Relaxed structures from a DFT study of these cases:
- the reaction Zn* + PMe3(g) → Zn(PMe3)* at a top Zn atom (originally bonded to 4 F and 1 O) on fluorinated wurtzite ZnO(10-10), with 11.9 F per nm²
- the reaction Zn* + 2 F* + PMe3(g) → Zn vacancy + ZnF2(PMe3)(g) at a top Zn atom (originally bonded to 4 F and 1 O) on fluorinated wurtzite ZnO(10-10), with 11.9 F per nm²
- the reaction Zn* + 2 F* → Zn vacancy + ZnF2(g) at a top Zn atom (originally bonded to 4 F and 1 O) on fluorinated wurtzite ZnO(10-10), with 11.9 F per nm²
- the reaction Zn(PMe3)* + 2 F* → Zn vacancy + ZnF2(PMe3)(g) at a top Zn atom (originally bonded to 4 F and 1 O) on fluorinated wurtzite ZnO(10-10), with 11.9 F per nm²
- a top Zn atom (originally bonded to 4 F and 1 O) carrying 1 PMe3 on fluorinated wurtzite ZnO(10-10), with 11.9 F per nm²

They can include metastable forms and reference structures, such as a clean host or a free molecule. Learned potentials proposed many of the starting structures, and made any amorphous part.

A slab (C3F32H9O48PZn64), relaxed in r2SCAN+rVV10 with the first 72 atoms held:
157
Lattice="12.232 0 0 -5.4269 10.9622 0 0 0 32.5" pbc="T T F"
F 7.604 2.604 6
F 3.189 5.344 6
F -1.225 8.085 6
F 6.592 10.825 6
F 5.708 0.108 6.566
F 1.293 2.848 6.566
F 9.11 5.589 6.566
F 4.696 8.329 6.566
Zn 0.763 1.065 7.164
Zn 8.58 3.806 7.164
Zn 4.166 6.546 7.164
Zn -0.249 9.287 7.164
Zn 6.806 1.475 7.353
Zn 2.391 4.216 7.353
Zn -2.023 6.957 7.353
Zn 5.794 9.697 7.353
O 2.419 0.333 7.753
O 10.237 3.073 7.753
O 5.822 5.814 7.753
O 1.407 8.554 7.753
F 8.484 0.379 7.923
F 4.069 3.119 7.923
F -0.345 5.86 7.923
F 7.472 8.6 7.923
O 11.643 0.29 8.563
Zn 10.093 1.431 8.645
O 7.228 3.031 8.563
Zn 5.678 4.171 8.645
O 2.813 5.771 8.563
Zn 1.264 6.912 8.645
O -1.601 8.512 8.563
Zn -3.151 9.652 8.645
Zn 3.641 1.34 8.679
Zn -0.774 4.081 8.679
Zn 7.043 6.822 8.679
Zn 2.629 9.562 8.679
F 5.519 0.695 8.988
F 1.105 3.436 8.988
F 8.922 6.176 8.988
F 4.507 8.917 8.988
Zn 12.2 0.006 10.413
Zn 7.785 2.747 10.413
Zn 3.371 5.487 10.413
Zn -1.044 8.228 10.413
O 9.46 1.704 10.505
O 5.045 4.444 10.505
O 0.63 7.185 10.505
O -3.784 9.925 10.505
O 3.331 1.725 10.573
O -1.083 4.466 10.573
O 6.734 7.206 10.573
O 2.319 9.947 10.573
Zn 6.114 0.017 10.766
Zn 1.699 2.757 10.766
Zn -2.716 5.498 10.766
Zn 5.102 8.238 10.766
Zn 9.171 0.023 11.44
Zn 10.832 2.724 11.447
Zn 4.756 2.763 11.44
Zn 0.342 5.504 11.44
Zn 6.417 5.465 11.447
Zn -4.073 8.244 11.44
Zn 2.002 8.205 11.447
Zn -2.412 10.946 11.447
O 0.27 1.677 11.48
O 6.446 1.766 11.519
O 8.087 4.417 11.48
O 2.031 4.507 11.519
O -2.384 7.247 11.519
O 3.673 7.158 11.48
O -0.742 9.898 11.48
O 5.433 9.988 11.519
O 2.481 0.298 13.338
O 8.651 0.389 13.306
Zn 0.803 1.344 13.348
O 10.308 3.043 13.349
O 4.238 3.128 13.31
Zn 8.614 4.058 13.346
O 5.881 5.768 13.342
O -0.148 5.873 13.32
Zn 4.186 6.79 13.346
O 1.473 8.505 13.35
O 7.666 8.607 13.302
Zn -0.201 9.549 13.346
Zn 6.975 1.414 13.381
Zn 2.553 4.149 13.384
Zn -1.825 6.888 13.373
Zn 5.994 9.629 13.354
Zn 7.344 6.836 14.005
Zn 2.905 9.595 14.04
Zn 3.904 1.384 14.07
Zn -0.512 4.14 14.101
O 5.545 0.342 14.221
O 1.121 3.083 14.234
O 8.973 5.809 14.2
O 4.549 8.564 14.162
O 11.66 0.343 14.299
O 2.835 5.814 14.342
O -1.536 8.545 14.348
Zn 9.984 1.374 14.405
O 7.267 3.073 14.352
Zn 5.579 4.1 14.42
Zn -3.21 9.576 14.391
Zn 1.157 6.85 14.475
F 6.793 7.521 15.788
F 2.3 10.239 15.838
F 3.297 2.018 15.857
F -1.084 4.852 15.871
Zn 4.913 8.167 16.022
Zn 0.081 0.032 16.114
Zn 1.401 2.742 16.145
Zn 9.273 5.447 16.106
Zn 0.415 10.922 16.114
Zn 7.913 2.817 16.215
Zn 3.428 5.495 16.209
Zn -0.913 8.287 16.219
O -3.79 9.877 16.224
O 9.441 1.633 16.268
O 5.003 4.363 16.263
O 0.663 7.188 16.347
F -2.587 7.259 16.836
F 5.278 9.943 16.834
F 6.306 1.724 16.898
F 1.786 4.517 16.858
O 3.789 7.146 17.023
O 0.315 1.601 17.094
O 8.02 4.49 17.06
O -0.823 9.959 17.074
Zn 9.019 0.047 17.431
Zn 7.986 8.336 17.404
Zn 4.625 2.821 17.478
Zn 10.85 2.277 17.643
Zn 6.33 5.213 17.602
Zn 2.13 7.885 17.588
Zn -2.503 10.718 17.585
Zn 0.12 5.73 17.732
F 6.855 6.999 18.225
F 3.532 1.473 18.298
F -0.814 3.976 18.266
F 2.519 9.66 18.279
F 9.854 1.099 18.825
F 5.458 3.96 18.815
F 1.667 6.484 18.823
F -3.415 9.441 18.782
H 9.087 5.348 19.446
H -1.04 8.908 19.452
H -3.366 7.107 19.565
P -1.032 6.499 19.682
C -2.81 6.255 19.95
C -0.684 8.203 20.203
H 0.394 8.318 20.313
H -0.537 4.434 20.81
H 0.811 5.582 20.931
C -0.271 5.476 20.979
H -3.015 6.174 21.019
H -1.174 8.42 21.154
H -0.634 5.792 21.96

A slab (C3F32H9O48PZn64), relaxed in r2SCAN+rVV10 with the first 72 atoms held:
157
Lattice="12.232 0 0 -5.4269 10.9622 0 0 0 32.5" pbc="T T F"
F 7.604 2.604 6
F 3.189 5.344 6
F -1.225 8.085 6
F 6.592 10.825 6
F 5.708 0.108 6.566
F 1.293 2.848 6.566
F 9.11 5.589 6.566
F 4.696 8.329 6.566
Zn 0.763 1.065 7.164
Zn 8.58 3.806 7.164
Zn 4.166 6.546 7.164
Zn -0.249 9.287 7.164
Zn 6.806 1.475 7.353
Zn 2.391 4.216 7.353
Zn -2.023 6.957 7.353
Zn 5.794 9.697 7.353
O 2.419 0.333 7.753
O 10.237 3.073 7.753
O 5.822 5.814 7.753
O 1.407 8.554 7.753
F 8.484 0.379 7.923
F 4.069 3.119 7.923
F -0.345 5.86 7.923
F 7.472 8.6 7.923
O 11.643 0.29 8.563
Zn 10.093 1.431 8.645
O 7.228 3.031 8.563
Zn 5.678 4.171 8.645
O 2.813 5.771 8.563
Zn 1.264 6.912 8.645
O -1.601 8.512 8.563
Zn -3.151 9.652 8.645
Zn 3.641 1.34 8.679
Zn -0.774 4.081 8.679
Zn 7.043 6.822 8.679
Zn 2.629 9.562 8.679
F 5.519 0.695 8.988
F 1.105 3.436 8.988
F 8.922 6.176 8.988
F 4.507 8.917 8.988
Zn 12.2 0.006 10.413
Zn 7.785 2.747 10.413
Zn 3.371 5.487 10.413
Zn -1.044 8.228 10.413
O 9.46 1.704 10.505
O 5.045 4.444 10.505
O 0.63 7.185 10.505
O -3.784 9.925 10.505
O 3.331 1.725 10.573
O -1.083 4.466 10.573
O 6.734 7.206 10.573
O 2.319 9.947 10.573
Zn 6.114 0.017 10.766
Zn 1.699 2.757 10.766
Zn -2.716 5.498 10.766
Zn 5.102 8.238 10.766
Zn 9.171 0.023 11.44
Zn 10.832 2.724 11.447
Zn 4.756 2.763 11.44
Zn 0.342 5.504 11.44
Zn 6.417 5.465 11.447
Zn -4.073 8.244 11.44
Zn 2.002 8.205 11.447
Zn -2.412 10.946 11.447
O 0.27 1.677 11.48
O 6.446 1.766 11.519
O 8.087 4.417 11.48
O 2.031 4.507 11.519
O -2.384 7.247 11.519
O 3.673 7.158 11.48
O -0.742 9.898 11.48
O 5.433 9.988 11.519
O 2.49 0.292 13.34
O 8.628 0.34 13.333
Zn 0.808 1.319 13.34
O 10.25 2.992 13.282
O 4.264 3.151 13.304
O -0.206 5.837 13.307
O 5.907 5.826 13.34
O 1.436 8.469 13.332
O 7.663 8.613 13.32
Zn -0.226 9.534 13.35
Zn 6.993 1.428 13.367
Zn 8.631 4.115 13.373
Zn 2.599 4.184 13.367
Zn 4.217 6.85 13.354
Zn -1.868 6.895 13.4
Zn 5.985 9.641 13.383
Zn 3.921 1.392 14.014
Zn -0.504 4.056 13.953
Zn 7.361 6.861 14.104
Zn 2.844 9.564 14.078
O 5.555 0.346 14.187
O 1.168 3.089 14.166
O 4.532 8.603 14.232
O 11.674 0.357 14.342
O 7.247 3.1 14.309
O 2.856 5.85 14.329
O 8.982 5.82 14.32
Zn 9.977 1.362 14.391
Zn 5.588 4.158 14.399
Zn 1.131 6.804 14.423
O -1.564 8.557 14.371
Zn -3.24 9.598 14.443
F -1.362 4.176 15.696
F 3.34 2.03 15.811
F 6.709 7.61 15.847
F 2.027 9.821 15.904
Zn 5.774 0.016 16.081
Zn 1.469 2.809 16.066
Zn 4.853 8.309 16.138
Zn 0.098 0.212 16.208
O 9.38 1.669 16.223
Zn 7.843 2.838 16.164
O 5.032 4.502 16.233
Zn 3.489 5.681 16.193
Zn -0.908 8.257 16.244
Zn 9.393 5.426 16.277
O 0.52 6.972 16.257
O -3.83 9.966 16.272
F 6.202 1.788 16.841
F -2.606 7.288 16.896
O 0.183 1.901 17.03
F 2.165 4.392 16.965
F 5.351 10.051 16.971
O 8.017 4.458 17.075
O 3.563 7.351 17.057
O -0.816 9.947 17.059
Zn 10.777 2.84 17.382
Zn 4.526 2.928 17.383
Zn 2.013 8.35 17.509
Zn 7.969 8.383 17.455
Zn 9.268 0.37 17.645
Zn 6.376 5.218 17.618
Zn -2.458 10.689 17.641
Zn 0.404 5.891 17.848
F -1.352 4.765 18.009
F 3.469 1.536 18.254
F 6.872 7.003 18.268
F 2.754 10.012 18.367
F 10.029 1.705 18.812
F 5.302 4.05 18.789
F 0.735 7.764 18.772
F -3.467 9.513 18.827
H 1.757 2.721 19.353
H 3.518 5.068 19.713
H 0.067 2.819 19.873
P 1.106 4.996 19.854
C 1.074 3.198 20.057
H 2.831 6.611 20.265
C 2.763 5.526 20.353
H -1.031 5.306 20.9
H 1.371 2.937 21.075
C -0.018 5.644 21.119
H 0.005 6.733 21.083
H 2.956 5.233 21.387
H 0.277 5.297 22.111

A slab (C3F32H9O48PZn64), relaxed in r2SCAN+rVV10 with the first 72 atoms held:
157
Lattice="12.232 0 0 -5.4269 10.9622 0 0 0 32.5" pbc="T T F"
F 7.604 2.604 6
F 3.189 5.344 6
F -1.225 8.085 6
F 6.592 10.825 6
F 5.708 0.108 6.566
F 1.293 2.848 6.566
F 9.11 5.589 6.566
F 4.696 8.329 6.566
Zn 0.763 1.065 7.164
Zn 8.58 3.806 7.164
Zn 4.166 6.546 7.164
Zn -0.249 9.287 7.164
Zn 6.806 1.475 7.353
Zn 2.391 4.216 7.353
Zn -2.023 6.957 7.353
Zn 5.794 9.697 7.353
O 2.419 0.333 7.753
O 10.237 3.073 7.753
O 5.822 5.814 7.753
O 1.407 8.554 7.753
F 8.484 0.379 7.923
F 4.069 3.119 7.923
F -0.345 5.86 7.923
F 7.472 8.6 7.923
O 11.643 0.29 8.563
Zn 10.093 1.431 8.645
O 7.228 3.031 8.563
Zn 5.678 4.171 8.645
O 2.813 5.771 8.563
Zn 1.264 6.912 8.645
O -1.601 8.512 8.563
Zn -3.151 9.652 8.645
Zn 3.641 1.34 8.679
Zn -0.774 4.081 8.679
Zn 7.043 6.822 8.679
Zn 2.629 9.562 8.679
F 5.519 0.695 8.988
F 1.105 3.436 8.988
F 8.922 6.176 8.988
F 4.507 8.917 8.988
Zn 12.2 0.006 10.413
Zn 7.785 2.747 10.413
Zn 3.371 5.487 10.413
Zn -1.044 8.228 10.413
O 9.46 1.704 10.505
O 5.045 4.444 10.505
O 0.63 7.185 10.505
O -3.784 9.925 10.505
O 3.331 1.725 10.573
O -1.083 4.466 10.573
O 6.734 7.206 10.573
O 2.319 9.947 10.573
Zn 6.114 0.017 10.766
Zn 1.699 2.757 10.766
Zn -2.716 5.498 10.766
Zn 5.102 8.238 10.766
Zn 9.171 0.023 11.44
Zn 10.832 2.724 11.447
Zn 4.756 2.763 11.44
Zn 0.342 5.504 11.44
Zn 6.417 5.465 11.447
Zn -4.073 8.244 11.44
Zn 2.002 8.205 11.447
Zn -2.412 10.946 11.447
O 0.27 1.677 11.48
O 6.446 1.766 11.519
O 8.087 4.417 11.48
O 2.031 4.507 11.519
O -2.384 7.247 11.519
O 3.673 7.158 11.48
O -0.742 9.898 11.48
O 5.433 9.988 11.519
O 2.473 0.296 13.32
O 8.651 0.388 13.319
O 4.261 3.13 13.324
Zn 8.642 4.064 13.34
O -0.155 5.845 13.324
O 5.87 5.771 13.322
Zn 4.187 6.794 13.348
O 1.465 8.504 13.332
O 7.623 8.636 13.293
Zn -0.205 9.547 13.339
Zn 0.799 1.347 13.358
Zn 6.976 1.43 13.38
O 10.345 3.063 13.371
Zn 2.567 4.149 13.39
Zn -1.827 6.862 13.369
Zn 5.943 9.64 13.376
Zn 7.278 6.883 13.986
Zn 2.9 9.589 14.02
Zn 3.884 1.39 14.054
O 5.545 0.345 14.206
Zn -0.415 4.102 14.165
O 8.903 5.853 14.158
O 4.532 8.551 14.222
O 11.663 0.338 14.323
O 1.199 3.027 14.265
O 7.287 3.084 14.35
O -1.612 8.573 14.277
Zn 9.997 1.385 14.401
Zn 5.591 4.125 14.439
O 2.878 5.809 14.356
Zn 1.188 6.813 14.424
Zn -3.28 9.614 14.38
F -1.26 4.974 15.787
F 6.746 7.505 15.822
F 3.338 1.758 15.91
F 2.206 10.073 15.857
Zn 9.085 5.498 16.045
Zn 0.114 0.093 16.145
Zn 5.748 0.057 16.102
Zn 4.862 8.094 16.097
Zn -1.059 8.398 16.122
Zn 7.882 2.808 16.22
F 1.202 4.855 16.182
O 0.575 7.379 16.22
O 9.407 1.604 16.262
Zn 1.583 2.838 16.275
O 5.086 4.459 16.268
Zn 3.37 5.42 16.292
O -3.779 9.888 16.261
F 6.275 1.763 16.908
F -2.583 7.242 16.869
F 5.309 9.904 16.854
O 0.279 1.728 17.021
O 3.542 7.184 17.023
O 8.072 4.439 17.133
Zn 2.005 8.288 17.108
O -0.753 9.939 17.138
Zn -0.077 5.751 17.343
Zn 7.988 8.354 17.438
Zn 9.108 0.082 17.468
Zn 10.818 2.364 17.587
Zn 4.571 2.886 17.605
F 2.815 3.823 17.573
Zn 6.386 5.186 17.626
Zn -2.446 10.716 17.625
F -1.051 4.117 18.198
F 6.922 6.983 18.265
F 2.586 9.72 18.295
F 3.685 1.347 18.435
F 9.947 1.145 18.84
F -3.336 9.401 18.811
F 5.541 3.982 18.89
H -0.105 8.929 19.249
P -0.272 6.534 19.521
H -2.514 7.385 19.628
H -2.482 5.602 19.696
C 0.33 8.193 19.932
H 1.418 8.243 19.856
C -2.004 6.516 20.046
H 1.666 5.371 20.364
H 0.195 4.395 20.485
C 0.607 5.394 20.622
H 0.045 8.447 20.956
H -2.057 6.571 21.136
H 0.492 5.706 21.662

A slab (C3F32H9O48PZn64), relaxed in r2SCAN+rVV10 with the first 72 atoms held:
157
Lattice="12.232 0 0 -5.4269 10.9622 0 0 0 32.5" pbc="T T F"
F 7.604 2.604 6
F 3.189 5.344 6
F -1.225 8.085 6
F 6.592 10.825 6
F 5.708 0.108 6.566
F 1.293 2.848 6.566
F 9.11 5.589 6.566
F 4.696 8.329 6.566
Zn 0.763 1.065 7.164
Zn 8.58 3.806 7.164
Zn 4.166 6.546 7.164
Zn -0.249 9.287 7.164
Zn 6.806 1.475 7.353
Zn 2.391 4.216 7.353
Zn -2.023 6.957 7.353
Zn 5.794 9.697 7.353
O 2.419 0.333 7.753
O 10.237 3.073 7.753
O 5.822 5.814 7.753
O 1.407 8.554 7.753
F 8.484 0.379 7.923
F 4.069 3.119 7.923
F -0.345 5.86 7.923
F 7.472 8.6 7.923
O 11.643 0.29 8.563
Zn 10.093 1.431 8.645
O 7.228 3.031 8.563
Zn 5.678 4.171 8.645
O 2.813 5.771 8.563
Zn 1.264 6.912 8.645
O -1.601 8.512 8.563
Zn -3.151 9.652 8.645
Zn 3.641 1.34 8.679
Zn -0.774 4.081 8.679
Zn 7.043 6.822 8.679
Zn 2.629 9.562 8.679
F 5.519 0.695 8.988
F 1.105 3.436 8.988
F 8.922 6.176 8.988
F 4.507 8.917 8.988
Zn 12.2 0.006 10.413
Zn 7.785 2.747 10.413
Zn 3.371 5.487 10.413
Zn -1.044 8.228 10.413
O 9.46 1.704 10.505
O 5.045 4.444 10.505
O 0.63 7.185 10.505
O -3.784 9.925 10.505
O 3.331 1.725 10.573
O -1.083 4.466 10.573
O 6.734 7.206 10.573
O 2.319 9.947 10.573
Zn 6.114 0.017 10.766
Zn 1.699 2.757 10.766
Zn -2.716 5.498 10.766
Zn 5.102 8.238 10.766
Zn 9.171 0.023 11.44
Zn 10.832 2.724 11.447
Zn 4.756 2.763 11.44
Zn 0.342 5.504 11.44
Zn 6.417 5.465 11.447
Zn -4.073 8.244 11.44
Zn 2.002 8.205 11.447
Zn -2.412 10.946 11.447
O 0.27 1.677 11.48
O 6.446 1.766 11.519
O 8.087 4.417 11.48
O 2.031 4.507 11.519
O -2.384 7.247 11.519
O 3.673 7.158 11.48
O -0.742 9.898 11.48
O 5.433 9.988 11.519
O 2.471 0.301 13.338
O 8.661 0.379 13.305
Zn 0.788 1.332 13.343
O 10.296 3.03 13.32
O 4.242 3.122 13.308
O 5.893 5.788 13.341
O -0.165 5.86 13.338
Zn 4.205 6.816 13.347
O 1.478 8.542 13.302
O 7.638 8.606 13.309
Zn 6.987 1.4 13.373
Zn 8.626 4.076 13.351
Zn 2.57 4.153 13.369
Zn -1.84 6.901 13.385
Zn -0.219 9.537 13.353
Zn 5.963 9.632 13.383
Zn 3.922 1.362 14.039
Zn -0.533 4.126 14.099
Zn 7.346 6.848 14.062
Zn 2.884 9.601 14.077
O 5.556 0.333 14.216
O 1.131 3.094 14.21
O 8.98 5.812 14.248
O 4.529 8.563 14.239
O 11.663 0.348 14.338
O 7.268 3.071 14.327
O 2.852 5.81 14.339
O -1.578 8.564 14.347
Zn 9.976 1.381 14.399
Zn 5.595 4.107 14.386
Zn 1.18 6.88 14.411
Zn -3.25 9.588 14.408
F 3.313 1.979 15.842
F 6.742 7.509 15.843
F 2.327 10.346 15.846
F -1.293 4.33 15.907
Zn 1.425 2.702 16.069
Zn 4.851 8.162 16.118
Zn 0.426 10.9 16.111
Zn 0.055 0.088 16.188
Zn 7.87 2.814 16.191
O 5.033 4.382 16.229
Zn 9.294 5.431 16.161
Zn 3.481 5.539 16.171
O 0.783 7.474 16.158
Zn -0.901 8.301 16.225
O -3.832 9.894 16.247
O 9.416 1.653 16.253
F 6.254 1.741 16.899
F -2.555 7.245 16.866
F 5.289 9.947 16.883
O 0.264 1.721 17.111
F 2.029 4.338 17.063
O 8.01 4.46 17.08
O -0.844 9.994 17.079
O 3.771 7.103 17.163
Zn 4.582 2.843 17.402
Zn 9.051 0.087 17.468
Zn 10.77 2.497 17.497
Zn 8.014 8.334 17.45
Zn 6.342 5.207 17.616
Zn 2.035 7.846 17.556
Zn -2.505 10.718 17.584
F 3.437 1.546 18.306
F 6.954 6.957 18.283
F 2.6 9.623 18.256
F -0.9 4.095 18.476
F 9.915 1.226 18.787
F 5.312 4.01 18.803
Zn 0.927 4.693 18.755
F -3.497 9.551 18.813
F 1.249 6.548 18.863
H 1.263 1.155 19.593
H -0.301 1.708 20.194
C 0.767 1.671 20.413
H 3.701 2.62 20.362
P 1.426 3.347 20.561
C 3.143 3.188 21.104
H 3.601 4.172 21.197
H 0.932 1.123 21.343
H -0.521 4.145 21.728
C 0.539 4.073 21.971
H 3.178 2.671 22.065
H 0.919 5.075 22.17
H 0.665 3.453 22.86

A molecule (C3F2H9PZn), relaxed in r2SCAN+rVV10:
16
C3F2H9PZn
Zn -1.517 1.914 0.013
F -2.134 3.037 -1.209
F -1.716 1.668 1.801
P -0.046 0.102 -0.165
C -0.892 -1.343 0.536
C 0.742 -0.496 -1.688
C 1.32 0.404 0.992
H -1.685 -1.673 -0.134
H -0.194 -2.166 0.7
H -1.339 -1.038 1.482
H 1.342 0.3 -2.127
H -0.025 -0.78 -2.409
H 1.38 -1.358 -1.485
H 1.92 -0.496 1.135
H 1.957 1.205 0.618
H 0.887 0.718 1.942
